Relaxed surfaces of Bi2F4O (Cmcm)

Miller indices refer to the conventional cell with roughly a = 4.0 Å, b = 24.4 Å, c = 4.0 Å. A slab's termination, or an adsorbate's site, needn't be the most stable one. Unless it was free, the lattice is the bulk crystal's, which may come from another functional.

A (010) slab (4 Bi, 8 F and 2 O atoms), relaxed in r2SCAN+rVV10 with the first 4 atoms held:
14
Lattice="3.9728 0 0 0 4.0643 0 0 0 25.5853" pbc="T T F"
Bi 1.986 1.016 11.166
F 1.986 3.048 12.589
F 0 1.016 12.997
Bi 0 3.048 14.419
F 0 1.016 7.27
F 1.986 3.048 7.27
Bi 0 3.048 8.275
F 1.986 3.048 9.943
O 0 1.016 10.04
O 1.986 3.048 15.545
F 0 1.016 15.643
Bi 1.986 1.016 17.311
F 0 1.016 18.316
F 1.986 3.048 18.315

A (010) slab (8 Bi, 16 F and 4 O atoms), relaxed in r2SCAN+rVV10 with the first 16 atoms held:
28
Lattice="3.9728 0 0 0 4.0643 0 0 0 38.308" pbc="T T F"
F 1.986 3.048 12.589
F 0 1.016 12.997
Bi 0 3.048 14.419
F 0 1.016 15.602
O 1.986 3.048 15.568
Bi 1.986 1.016 17.299
F 0 1.016 18.213
F 1.986 3.048 18.355
F 1.986 1.016 19.953
F 0 3.048 20.095
Bi 1.986 3.048 21.009
O 1.986 1.016 22.74
F 0 3.048 22.706
Bi 0 1.016 23.889
F 0 3.048 25.311
F 1.986 1.016 25.719
F 0 1.016 7.273
F 1.986 3.048 7.272
Bi 0 3.048 8.278
F 1.986 3.048 9.946
O 0 1.016 10.043
Bi 1.986 1.016 11.17
Bi 1.986 3.048 27.139
O 0 3.048 28.265
F 1.986 1.016 28.362
Bi 0 1.016 30.03
F 1.986 1.016 31.036
F 0 3.048 31.035
